Relaxed structures from a DFT study of one triplet O2 molecule in porous organosilicate glass (SiCOH) with two methyl groups to three Si (modelled as Si27C18O45H54)

They can include metastable forms, forms that only their symmetry keeps from distorting, and reference structures, such as a clean host or a free molecule. Many lattices were held, and may come from another functional. Learned potentials proposed many of the starting structures, and made any amorphous part.

A cell of the film with one added O2 (18 C, 54 H, 47 O and 27 Si atoms, net moment 2 μB), relaxed in r2SCAN+rVV10:
146
Lattice="12.5733 0.129 0.0919 0.1428 13.7754 0.4231 0.101 0.4051 12.913" pbc="T T T"
Si 7.807 1.073 0.325
O 2.634 4.594 0.276
C 9.567 1.584 0.36
O 0.176 2.265 0.526
H 9.825 5.6 0.615
Si 1.88 5.937 0.753
O 0.483 8.842 0.769
O 6.871 2.287 0.886
O 0.294 5.611 0.969
Si 5.323 2.537 1.301
H 10.341 4.059 1.323
O 2.835 10.685 1.289
O 6.17 11.426 1.345
H 9.909 1.764 1.383
Si 11.525 8.752 1.362
C 10.156 5.114 1.539
O 2.229 1.152 1.682
O 7.721 13.555 1.694
Si 10.105 11.381 1.762
Si 0.745 1.732 1.934
H 5.521 4.915 1.88
O 4.811 1.196 2.088
O 10.98 10.066 2.105
Si 11.679 5.927 2.162
H 3.668 6.863 2.175
H 9.34 5.178 2.267
C 2.611 6.61 2.304
O 8.606 11.162 2.309
Si 7.281 12.128 2.312
C 5.177 4.01 2.39
O 11.438 7.523 2.399
O 10.793 12.651 2.459
Si 3.43 0.514 2.56
O 12.393 0.702 2.644
H 2.075 7.522 2.589
H 4.131 4.161 2.673
Si 3.009 11.216 2.804
O 3.671 12.701 2.758
H 8.084 2.833 3.034
O 0.812 2.952 2.996
H 2.526 5.898 3.132
H 5.765 3.885 3.303
H 5.019 9.892 3.297
O 1.522 11.31 3.467
O 12.16 5.341 3.607
Si 11.405 13.506 3.669
C 4.05 10.052 3.777
O 10.077 0.594 3.927
H 3.548 9.083 3.866
O 3.16 0.826 4.124
C 8.141 2.655 4.112
O 10.95 3.077 4.111
Si 12.381 3.826 4.118
C 6.749 12.316 4.06
H 5.842 12.912 4.164
H 7.361 1.93 4.37
H 6.591 11.346 4.538
Si 9.796 2.043 4.606
H 7.914 3.596 4.626
H 7.56 12.824 4.594
H 4.225 10.433 4.789
O 12.061 12.554 4.797
Si 0.899 11.643 4.935
Si 2.553 0.261 5.527
O 0.449 3.717 5.504
H 12.508 9.574 5.471
O 1.952 12.614 5.712
C 0.601 10.125 5.92
O 1.445 1.323 6.049
H 1.536 9.594 6.125
O 9.891 1.892 6.215
H 4.905 13.266 6.643
Si 0.855 2.681 6.705
H 12.706 10.495 6.972
H 4.344 0.987 7.059
H 10.217 4.864 7.135
H 9.145 12.991 7.107
C 4.086 13.806 7.131
H 3.019 3.676 7.292
O 12.08 2.43 7.619
Si 10.451 2.471 7.629
H 10.801 12.7 7.632
C 2.078 3.483 7.817
H 8.758 4.225 7.917
C 9.852 4.188 7.917
C 9.755 12.672 7.957
H 3.779 13.225 8.003
H 1.702 4.444 8.183
H 9.501 11.634 8.195
H 2.297 2.859 8.691
O 9.927 1.473 8.788
H 10.201 4.571 8.88
H 1.517 12.306 9.118
H 0.352 13.649 9.084
H 10.499 7.97 9.242
H 2.07 13.982 9.293
Si 9.474 13.748 9.423
C 1.271 13.281 9.553
H 5.066 1.52 9.7
O 7.887 13.848 9.76
H 12.484 3.667 9.902
H 4.488 4.175 9.928
H 4.746 13.582 10.058
C 5.085 0.572 10.249
H 3.296 5.466 10.172
C 10.256 7.826 10.299
H 9.172 7.916 10.417
H 10.545 6.807 10.577
C 4.068 4.867 10.665
O 10.252 13.164 10.727
H 11.114 3.123 10.874
C 12.105 3.583 10.924
O 10.701 10.568 10.942
H 4.865 5.546 10.983
O 0.18 8.756 11.132
Si 6.952 13.866 11.093
H 4.486 0.698 11.157
O 8.181 4.349 11.193
H 12.006 4.59 11.345
Si 11.126 9.046 11.35
Si 1.08 13.193 11.38
O 0.576 0.879 11.543
H 6.936 9.307 11.502
O 2.217 2.933 11.617
Si 10.882 12.021 11.649
O 7.451 1.151 11.718
O 7.614 5.284 11.743
O 7.009 12.377 11.754
Si 0.679 2.46 11.868
O 2.399 10.008 11.889
O 12.46 12.288 11.886
Si 3.376 3.962 12.108
O 2.437 12.645 12.093
O 4.674 11.282 12.226
Si 1.33 8.87 12.277
O 2.089 7.449 12.46
C 6.996 9.656 12.538
Si 3.114 11.274 12.614
H 9.816 2.908 12.7
Si 6.229 11.318 12.703
H 10.307 1.212 12.842
H 8.051 9.682 12.832
O 4.547 3.126 12.857
O 10.746 8.83 12.936
O 10.137 12.027 13.08
H 6.487 8.922 13.172

A cell of the film with one added O2 (18 C, 54 H, 47 O and 27 Si atoms, net moment 2 μB), relaxed in r2SCAN+rVV10:
146
Lattice="12.5733 0.129 0.0919 0.1428 13.7754 0.4231 0.101 0.4051 12.913" pbc="T T T"
C 9.468 1.638 0.161
Si 7.737 1.083 0.354
H 10.071 5.319 0.415
H 6.287 8.593 0.372
O 10.251 11.737 0.431
O 0.321 2.329 0.468
Si 2.011 6.034 0.579
O 0.356 8.835 0.73
O 0.484 5.543 0.861
H 9.949 1.779 1.132
O 6.847 2.263 1.055
H 10.676 3.807 1.098
Si 5.26 2.474 1.334
C 10.398 4.833 1.341
Si 11.424 8.579 1.314
O 2.707 10.71 1.38
O 6.09 11.544 1.353
O 2.082 0.835 1.704
O 7.83 13.536 1.714
Si 0.635 1.534 1.831
O 4.7 1.062 1.936
H 3.786 7.068 1.938
Si 10.057 11.213 1.943
H 9.552 4.812 2.034
Si 11.836 5.734 2.026
C 2.755 6.74 2.107
O 10.766 9.78 2.144
O 12.062 0.553 2.164
H 5.312 4.795 2.176
O 11.459 7.299 2.286
O 8.486 11.06 2.264
Si 7.259 12.145 2.315
H 2.168 7.613 2.413
C 4.968 3.825 2.547
Si 3.379 0.397 2.567
H 3.896 3.903 2.755
H 2.753 6.024 2.934
Si 2.963 11.132 2.921
O 10.724 12.22 2.994
O 3.704 12.577 2.951
O 0.661 2.565 3.075
H 7.928 2.786 3.234
H 4.95 9.73 3.271
H 5.478 3.614 3.491
O 12.333 5.149 3.465
O 1.514 11.274 3.661
Si 11.375 13.496 3.697
C 3.998 9.884 3.788
O 10.047 0.628 3.886
H 3.485 8.921 3.854
O 3.191 0.888 4.098
Si 12.358 3.671 4.112
C 6.756 12.386 4.064
O 10.836 3.133 4.2
H 6.037 13.202 4.164
C 8.052 2.591 4.304
H 6.326 11.484 4.506
H 7.314 1.834 4.591
H 7.656 12.651 4.632
Si 9.75 2.015 4.678
H 4.213 10.219 4.809
H 7.825 3.513 4.85
O 12.353 13.034 4.898
Si 0.977 11.836 5.097
O 0.457 3.605 5.483
Si 2.746 0.326 5.565
H 12.138 10.056 5.763
O 2.194 12.637 5.827
O 1.653 1.344 6.185
C 0.388 10.46 6.159
O 9.943 1.748 6.266
H 1.191 9.741 6.347
H 5.144 13.344 6.528
Si 0.905 2.665 6.743
H 4.686 1.147 6.837
C 4.385 13.946 7.041
H 10.272 4.745 7.067
H 12.607 10.957 7.218
H 2.95 3.877 7.321
H 9.174 12.888 7.323
O 12.141 2.328 7.638
Si 10.511 2.375 7.659
C 2.022 3.623 7.844
H 8.822 4.142 7.891
C 9.916 4.104 7.882
H 10.749 12.477 8.001
H 4.159 13.456 7.989
H 1.557 4.56 8.167
C 9.684 12.567 8.236
H 9.31 11.577 8.516
H 2.284 3.052 8.742
H 10.271 4.532 8.824
O 9.982 1.426 8.86
H 0.623 13.539 8.966
H 10.404 8.349 9.09
H 1.815 12.25 9.246
H 2.298 13.956 9.321
H 4.887 1.415 9.568
C 1.497 13.25 9.561
Si 9.407 13.774 9.598
H 4.761 3.942 9.848
O 7.813 13.998 9.844
H 12.489 3.833 9.879
H 3.613 5.292 9.882
C 10.162 8.064 10.118
H 4.621 13.467 10.111
C 4.935 0.534 10.215
H 9.079 8.146 10.25
H 10.444 7.016 10.256
C 4.334 4.726 10.481
H 5.141 5.407 10.766
C 12.209 3.813 10.936
H 11.178 3.453 11.003
O 10.047 13.257 11.003
H 4.331 0.731 11.107
O 10.601 10.687 11.138
Si 6.805 13.908 11.123
O 12.664 9.005 11.159
H 12.25 4.835 11.331
Si 11.036 9.128 11.323
O 0.594 1.043 11.371
Si 1.113 13.308 11.358
O 2.319 3.027 11.534
H 6.76 9.312 11.583
O 6.898 12.395 11.732
O 7.166 1.183 11.825
Si 0.771 2.596 11.791
O 7.853 5.151 11.788
Si 10.861 12.14 11.816
O 12.439 12.452 11.795
O 2.248 10.178 11.915
Si 3.535 4.013 11.974
Si 1.229 8.973 12.224
O 2.052 7.582 12.32
O 4.556 11.341 12.31
O 2.37 12.791 12.26
H 10.152 1.305 12.515
H 9.603 2.992 12.532
C 6.872 9.701 12.6
O 7.175 5.616 12.695
Si 3.001 11.374 12.713
Si 6.124 11.377 12.735
O 4.613 3.165 12.836
H 7.938 9.726 12.845
O 2.963 5.192 12.934
O 10.674 8.678 12.865

A cell of the film with one added O2 (18 C, 54 H, 47 O and 27 Si atoms, net moment 2 μB), relaxed in r2SCAN+rVV10:
146
Lattice="12.5733 0.129 0.0919 0.1428 13.7754 0.4231 0.101 0.4051 12.913" pbc="T T T"
Si 7.795 1.084 0.34
C 9.553 1.596 0.309
O 2.678 4.616 0.265
O 0.21 2.292 0.503
H 9.862 5.517 0.599
Si 1.909 5.948 0.748
O 0.462 8.833 0.761
O 6.879 2.289 0.952
O 0.328 5.6 0.962
H 9.936 1.775 1.318
Si 5.317 2.509 1.336
H 10.423 3.993 1.305
Si 11.503 8.718 1.344
O 2.841 10.623 1.318
O 6.153 11.454 1.35
C 10.205 5.041 1.524
O 2.224 1.112 1.666
O 7.75 13.552 1.699
Si 10.084 11.345 1.768
Si 0.749 1.718 1.907
H 5.472 4.869 2.03
O 4.807 1.135 2.066
Si 11.706 5.89 2.149
O 10.937 10.014 2.102
H 3.687 6.884 2.179
H 9.388 5.078 2.251
C 2.63 6.625 2.301
O 8.581 11.142 2.309
Si 7.276 12.136 2.317
O 11.428 7.482 2.375
Si 3.421 0.473 2.548
C 5.117 3.936 2.479
O 10.79 12.595 2.481
O 12.359 0.697 2.567
H 2.089 7.536 2.58
H 4.059 4.063 2.726
Si 3.004 11.169 2.829
O 3.654 12.658 2.767
O 0.825 2.915 2.994
H 8.07 2.84 3.077
H 2.544 5.915 3.13
H 5.025 9.868 3.335
H 5.668 3.772 3.409
O 1.516 11.263 3.49
O 12.193 5.316 3.599
Si 11.403 13.501 3.65
C 4.054 10.022 3.813
O 10.068 0.59 3.893
H 3.563 9.049 3.908
O 3.155 0.805 4.109
O 10.963 3.064 4.111
Si 12.401 3.8 4.115
C 6.751 12.341 4.065
C 8.15 2.659 4.152
H 5.878 12.987 4.167
H 7.372 1.937 4.425
H 6.54 11.381 4.544
Si 9.81 2.029 4.605
H 7.587 12.806 4.602
H 7.941 3.598 4.676
H 4.224 10.413 4.822
O 12.097 12.606 4.8
Si 0.899 11.641 4.951
O 9.737 10.729 5.192
O 8.906 9.849 5.38
Si 2.576 0.237 5.522
O 0.47 3.684 5.501
H 12.457 9.595 5.485
O 1.986 12.581 5.72
C 0.542 10.142 5.947
O 1.466 1.29 6.057
O 9.935 1.841 6.208
H 1.461 9.6 6.189
H 4.935 13.242 6.61
Si 0.878 2.653 6.705
H 4.397 0.977 7.012
H 12.62 10.532 6.98
H 10.254 4.826 7.085
H 9.058 12.987 7.138
C 4.128 13.794 7.105
H 3.045 3.65 7.273
Si 10.478 2.443 7.619
O 12.108 2.405 7.628
H 10.714 12.652 7.636
C 2.109 3.46 7.808
H 8.783 4.205 7.858
C 9.877 4.165 7.873
C 9.674 12.658 7.98
H 3.834 13.227 7.991
H 1.737 4.422 8.175
H 9.393 11.63 8.232
H 2.335 2.837 8.681
O 9.939 1.461 8.786
H 10.216 4.563 8.834
H 0.442 13.577 9.066
H 10.526 8.024 9.192
H 1.61 12.243 9.193
H 2.15 13.927 9.331
Si 9.445 13.756 9.439
C 1.344 13.231 9.584
H 5.012 1.519 9.687
O 7.863 13.904 9.784
H 12.519 3.694 9.877
H 4.56 4.166 9.941
H 4.72 13.574 10.057
C 5.043 0.577 10.245
H 3.388 5.476 10.171
C 10.267 7.855 10.241
H 9.182 7.947 10.344
H 10.549 6.829 10.498
C 4.144 4.864 10.673
O 10.211 13.163 10.745
H 11.151 3.205 10.88
C 12.156 3.635 10.906
O 10.719 10.578 10.942
H 4.95 5.529 11.001
H 4.436 0.701 11.148
O 0.184 8.749 11.119
Si 6.912 13.897 11.106
H 12.095 4.651 11.315
Si 11.13 9.048 11.328
Si 1.088 13.204 11.405
O 0.595 0.915 11.506
H 6.909 9.332 11.506
O 2.258 2.954 11.605
O 7.375 1.183 11.749
Si 10.87 12.029 11.659
Si 0.715 2.493 11.846
O 6.983 12.403 11.755
O 2.378 10.029 11.89
O 12.439 12.332 11.902
Si 3.421 3.972 12.109
O 4.654 11.299 12.239
O 2.411 12.659 12.183
Si 1.324 8.874 12.273
O 2.102 7.465 12.457
C 6.986 9.685 12.54
H 9.774 2.923 12.646
Si 3.099 11.273 12.647
Si 6.21 11.343 12.709
H 10.278 1.227 12.762
H 8.046 9.719 12.814
O 4.571 3.128 12.88
O 10.738 8.802 12.908
O 10.123 12.006 13.088
H 6.493 8.952 13.186

A cell of the film with one added O2 (18 C, 54 H, 47 O and 27 Si atoms, net moment 2 μB), relaxed in r2SCAN+rVV10:
146
Lattice="12.5733 0.129 0.0919 0.1428 13.7754 0.4231 0.101 0.4051 12.913" pbc="T T T"
Si 7.794 1.085 0.338
C 9.55 1.608 0.332
O 2.638 4.592 0.298
O 0.182 2.27 0.526
H 9.804 5.632 0.675
Si 1.89 5.939 0.774
O 0.496 8.847 0.774
O 6.873 2.292 0.936
O 0.303 5.617 0.987
H 9.92 1.79 1.345
Si 5.319 2.522 1.338
H 10.351 4.08 1.337
O 2.859 10.631 1.307
O 6.191 11.408 1.345
Si 11.539 8.757 1.369
C 10.163 5.129 1.58
O 2.238 1.158 1.678
O 7.727 13.553 1.694
Si 10.116 11.388 1.752
Si 0.756 1.74 1.933
H 5.502 4.889 1.993
O 4.815 1.16 2.094
O 10.993 10.077 2.103
Si 11.694 5.939 2.186
H 3.678 6.862 2.199
H 9.367 5.169 2.33
C 2.621 6.61 2.326
O 8.626 11.173 2.324
Si 7.291 12.125 2.314
O 11.462 7.537 2.418
O 8.333 8.026 2.437
O 10.812 12.67 2.422
C 5.144 3.967 2.462
Si 3.425 0.493 2.556
O 12.409 0.709 2.648
H 2.086 7.524 2.61
H 4.091 4.109 2.723
O 3.648 12.681 2.742
Si 3.001 11.191 2.814
O 0.826 2.961 2.993
O 7.281 8.322 2.99
H 8.081 2.858 3.067
H 2.534 5.899 3.154
H 5.021 9.907 3.346
H 5.707 3.812 3.387
O 1.505 11.285 3.458
O 12.18 5.348 3.629
Si 11.408 13.513 3.648
C 4.046 10.058 3.818
O 10.076 0.603 3.894
H 3.561 9.081 3.916
O 3.151 0.796 4.121
C 8.154 2.67 4.142
O 10.964 3.081 4.107
Si 12.397 3.826 4.124
C 6.747 12.301 4.059
H 5.809 12.848 4.16
H 7.375 1.945 4.405
H 6.64 11.325 4.54
Si 9.813 2.043 4.602
H 7.531 12.853 4.592
H 7.939 3.606 4.669
H 4.209 10.456 4.825
O 12.045 12.548 4.777
Si 0.875 11.625 4.922
Si 2.546 0.228 5.523
O 0.466 3.698 5.51
H 12.46 9.566 5.457
O 1.933 12.588 5.703
C 0.56 10.11 5.906
O 1.451 1.297 6.055
H 1.49 9.57 6.11
O 9.936 1.861 6.205
H 4.896 13.212 6.618
Si 0.874 2.662 6.709
H 12.668 10.484 6.959
H 4.352 0.928 7.05
H 10.238 4.84 7.101
H 9.076 13.004 7.111
C 4.085 13.753 7.117
H 3.046 3.649 7.271
O 12.104 2.421 7.634
Si 10.474 2.455 7.622
H 10.734 12.676 7.609
C 2.112 3.459 7.81
H 8.773 4.207 7.875
C 9.867 4.173 7.886
C 9.693 12.67 7.95
H 3.78 13.167 7.986
H 1.744 4.42 8.182
H 9.419 11.638 8.192
H 2.341 2.832 8.679
O 9.938 1.464 8.781
H 10.207 4.568 8.848
H 0.418 13.621 9.082
H 10.523 7.962 9.25
H 1.576 12.274 9.166
H 2.133 13.95 9.333
Si 9.458 13.75 9.421
C 1.323 13.256 9.581
H 5.035 1.525 9.7
O 7.878 13.887 9.777
H 12.514 3.673 9.899
H 4.515 4.182 9.961
H 4.743 13.581 10.042
C 5.063 0.575 10.243
H 3.327 5.476 10.202
C 10.273 7.817 10.305
H 9.189 7.91 10.416
H 10.56 6.798 10.584
C 4.094 4.873 10.698
O 10.24 13.147 10.713
H 11.138 3.149 10.873
C 12.134 3.597 10.921
O 10.717 10.557 10.942
H 4.892 5.548 11.023
H 4.453 0.685 11.146
O 0.195 8.744 11.139
Si 6.932 13.891 11.102
H 12.047 4.608 11.338
Si 11.141 9.038 11.357
H 6.95 9.367 11.429
Si 1.087 13.191 11.403
O 0.586 0.887 11.54
O 2.237 2.935 11.63
Si 10.879 12.015 11.642
O 7.403 1.182 11.737
O 7.005 12.401 11.759
Si 0.695 2.467 11.87
O 2.408 10.007 11.888
O 12.45 12.3 11.892
Si 3.39 3.964 12.133
O 4.673 11.301 12.231
O 2.422 12.642 12.156
Si 1.343 8.866 12.285
O 2.107 7.45 12.479
C 6.991 9.667 12.482
Si 3.118 11.264 12.634
H 9.769 2.937 12.672
Si 6.232 11.327 12.695
H 10.289 1.246 12.792
H 8.04 9.668 12.798
O 4.555 3.128 12.89
O 10.761 8.825 12.945
H 6.459 8.911 13.069
O 10.123 12.015 13.068

A cell of the film with one added O2 (18 C, 54 H, 47 O and 27 Si atoms, net moment 2 μB), relaxed in r2SCAN+rVV10:
146
Lattice="12.5733 0.129 0.0919 0.1428 13.7754 0.4231 0.101 0.4051 12.913" pbc="T T T"
Si 7.802 1.098 0.339
C 9.558 1.619 0.311
O 2.643 4.599 0.277
O 0.198 2.267 0.518
H 9.819 5.579 0.624
Si 1.884 5.941 0.748
O 0.49 8.844 0.759
O 6.881 2.304 0.941
O 0.296 5.614 0.951
H 9.94 1.795 1.321
Si 5.322 2.519 1.34
H 10.355 4.048 1.338
Si 11.53 8.751 1.345
O 2.859 10.638 1.306
O 6.181 11.461 1.346
C 10.164 5.103 1.548
O 2.245 1.141 1.674
Si 10.107 11.381 1.745
O 7.756 13.572 1.708
Si 0.764 1.728 1.925
H 5.48 4.88 2.03
O 4.824 1.144 2.076
O 10.979 10.064 2.086
Si 11.688 5.926 2.152
H 3.661 6.854 2.193
H 9.357 5.165 2.285
C 2.602 6.605 2.309
O 8.615 11.172 2.313
Si 7.297 12.148 2.318
O 11.442 7.523 2.384
O 10.81 12.655 2.424
C 5.13 3.947 2.483
Si 3.435 0.486 2.555
O 12.41 0.698 2.631
H 2.067 7.517 2.597
H 4.073 4.075 2.741
Si 3.011 11.179 2.82
O 3.655 12.671 2.767
O 0.834 2.947 2.988
H 8.072 2.84 3.079
H 2.506 5.886 3.128
H 5.031 9.875 3.328
H 5.69 3.785 3.408
O 1.519 11.262 3.473
O 12.184 5.341 3.595
Si 11.413 13.504 3.643
C 4.058 10.029 3.803
O 10.085 0.597 3.892
H 3.564 9.056 3.89
O 3.169 0.813 4.117
O 10.965 3.079 4.085
Si 12.399 3.824 4.105
C 6.76 12.327 4.065
C 8.157 2.656 4.154
H 5.849 12.918 4.17
H 7.385 1.928 4.427
H 6.607 11.354 4.539
Si 9.824 2.038 4.597
H 7.567 12.838 4.604
H 7.943 3.593 4.68
O 5.133 6.57 4.752
H 4.226 10.413 4.815
O 12.056 12.544 4.771
Si 0.888 11.629 4.931
O 4.263 5.936 5.334
Si 2.558 0.245 5.518
O 0.459 3.708 5.494
H 12.477 9.575 5.504
O 1.944 12.607 5.694
C 0.576 10.13 5.941
O 1.461 1.315 6.046
O 9.967 1.863 6.2
H 1.508 9.595 6.153
H 4.904 13.225 6.62
Si 0.884 2.682 6.697
H 12.686 10.52 6.99
H 4.361 0.943 7.05
H 10.25 4.85 7.088
H 9.077 13.019 7.115
C 4.092 13.769 7.116
H 3.059 3.676 7.232
O 12.123 2.439 7.638
Si 10.494 2.466 7.617
H 10.736 12.687 7.609
C 2.129 3.491 7.78
H 8.784 4.212 7.856
C 9.878 4.182 7.873
C 9.696 12.684 7.953
H 3.783 13.184 7.984
H 1.763 4.457 8.143
H 9.419 11.653 8.196
H 2.364 2.874 8.654
O 9.952 1.478 8.778
H 10.212 4.58 8.836
H 0.418 13.604 9.076
H 10.534 7.993 9.211
H 1.585 12.265 9.164
H 2.13 13.946 9.324
Si 9.468 13.767 9.422
C 1.326 13.247 9.575
H 5.036 1.524 9.692
O 7.889 13.907 9.782
H 12.534 3.699 9.898
H 4.545 4.169 9.96
H 4.751 13.579 10.033
C 5.066 0.574 10.236
H 3.352 5.462 10.18
C 10.285 7.838 10.265
H 9.2 7.922 10.377
H 10.578 6.819 10.536
C 4.115 4.864 10.687
O 10.251 13.167 10.715
H 11.153 3.171 10.865
C 12.151 3.615 10.919
O 10.721 10.575 10.925
H 4.909 5.543 11.015
H 4.452 0.682 11.136
O 0.201 8.763 11.118
Si 6.935 13.896 11.102
H 12.068 4.621 11.346
Si 11.146 9.053 11.33
Si 1.092 13.193 11.399
O 0.591 0.893 11.523
H 6.923 9.315 11.523
O 2.252 2.931 11.621
Si 10.883 12.027 11.639
O 7.391 1.183 11.748
O 7.009 12.401 11.748
Si 0.707 2.471 11.861
O 2.413 10.015 11.886
O 12.454 12.306 11.896
Si 3.402 3.964 12.123
O 4.679 11.303 12.235
O 2.428 12.648 12.154
Si 1.343 8.874 12.27
O 2.103 7.454 12.457
C 7.007 9.684 12.55
Si 3.123 11.271 12.635
H 9.776 2.949 12.653
Si 6.236 11.345 12.707
H 10.286 1.255 12.761
H 8.069 9.72 12.817
O 4.564 3.135 12.892
O 10.76 8.828 12.914
O 10.121 12.017 13.062
H 6.517 8.962 13.211

A cell of the film with one added O2 (18 C, 54 H, 47 O and 27 Si atoms, net moment 2 μB), relaxed in r2SCAN+rVV10:
146
Lattice="12.5733 0.129 0.0919 0.1428 13.7754 0.4231 0.101 0.4051 12.913" pbc="T T T"
Si 7.786 1.079 0.345
C 9.541 1.602 0.336
O 2.63 4.586 0.292
O 0.172 2.26 0.536
H 9.817 5.57 0.646
Si 1.877 5.93 0.767
O 0.475 8.83 0.778
O 6.859 2.286 0.935
O 0.292 5.601 0.989
H 9.912 1.779 1.35
Si 5.305 2.515 1.339
O 2.841 10.631 1.322
H 10.344 4.038 1.366
Si 11.516 8.739 1.368
O 6.167 11.429 1.367
C 10.156 5.095 1.573
O 2.225 1.142 1.688
O 7.728 13.553 1.71
Si 10.096 11.372 1.767
Si 0.743 1.725 1.943
H 5.457 4.891 1.949
O 4.803 1.157 2.105
O 10.967 10.054 2.107
Si 11.679 5.917 2.183
H 3.669 6.879 2.16
H 9.346 5.161 2.306
C 2.618 6.612 2.309
O 8.603 11.162 2.334
Si 7.28 12.13 2.333
C 5.132 3.972 2.448
O 11.43 7.514 2.409
O 10.797 12.644 2.449
Si 3.415 0.487 2.57
H 2.076 7.519 2.6
O 12.393 0.693 2.652
H 4.084 4.1 2.735
Si 2.996 11.183 2.832
O 3.643 12.674 2.767
O 0.814 2.944 3.005
H 8.081 2.846 3.058
H 2.558 5.902 3.139
H 5.022 9.896 3.342
H 5.724 3.85 3.359
O 1.505 11.271 3.485
O 12.166 5.335 3.629
O 6.262 7.178 3.571
Si 11.399 13.498 3.666
C 4.048 10.04 3.818
O 10.067 0.589 3.911
H 3.564 9.062 3.905
O 3.14 0.799 4.133
C 8.144 2.661 4.134
O 10.954 3.068 4.122
Si 12.386 3.816 4.132
C 6.745 12.322 4.079
H 5.824 12.898 4.18
H 7.36 1.94 4.392
O 5.539 6.847 4.503
Si 9.798 2.033 4.611
H 6.61 11.352 4.566
H 7.545 12.852 4.609
H 7.928 3.6 4.656
H 4.213 10.425 4.83
O 12.045 12.543 4.797
Si 0.874 11.621 4.947
Si 2.54 0.232 5.537
O 0.456 3.696 5.517
H 12.458 9.565 5.496
O 1.932 12.588 5.722
C 0.561 10.11 5.939
O 1.44 1.297 6.068
H 1.491 9.57 6.139
O 9.905 1.858 6.216
H 4.892 13.223 6.636
Si 0.857 2.66 6.719
H 12.676 10.489 6.993
H 4.345 0.943 7.06
H 10.221 4.838 7.114
H 9.076 12.985 7.13
C 4.08 13.766 7.131
H 3.027 3.642 7.298
O 12.082 2.414 7.634
Si 10.452 2.451 7.63
H 10.736 12.674 7.629
C 2.086 3.458 7.828
H 8.755 4.206 7.886
C 9.848 4.169 7.898
C 9.695 12.66 7.97
H 3.775 13.183 8.003
H 1.717 4.422 8.193
H 9.431 11.626 8.215
H 2.303 2.834 8.702
O 9.919 1.46 8.792
H 10.188 4.561 8.861
H 0.399 13.61 9.097
H 10.512 7.979 9.237
H 1.56 12.265 9.174
H 2.114 13.942 9.342
Si 9.449 13.744 9.436
C 1.306 13.246 9.591
H 5.024 1.506 9.71
O 7.867 13.868 9.788
H 12.495 3.662 9.91
H 4.499 4.152 9.957
H 4.73 13.562 10.059
H 3.321 5.455 10.196
C 5.053 0.557 10.256
C 10.26 7.825 10.29
H 9.176 7.914 10.4
H 10.549 6.804 10.561
C 4.084 4.848 10.692
O 10.233 13.154 10.734
H 11.12 3.126 10.88
C 12.113 3.581 10.931
O 10.696 10.56 10.949
H 4.888 5.518 11.013
O 0.178 8.752 11.137
Si 6.922 13.873 11.114
H 4.445 0.671 11.16
H 12.019 4.589 11.351
Si 11.124 9.039 11.354
Si 1.076 13.178 11.415
H 6.926 9.315 11.519
O 0.572 0.873 11.554
O 2.219 2.924 11.632
O 7.394 1.165 11.747
Si 10.866 12.014 11.658
O 6.994 12.384 11.774
Si 0.679 2.454 11.879
O 2.397 9.998 11.904
O 12.44 12.287 11.906
Si 3.376 3.949 12.132
O 2.415 12.631 12.162
Si 1.324 8.86 12.287
O 4.665 11.282 12.253
O 2.079 7.437 12.468
C 6.996 9.665 12.553
Si 3.107 11.255 12.649
H 9.763 2.932 12.679
Si 6.221 11.322 12.725
H 10.276 1.239 12.794
H 8.055 9.7 12.833
O 4.537 3.11 12.892
O 10.742 8.814 12.939
O 10.111 12.011 13.085
H 6.502 8.929 13.195
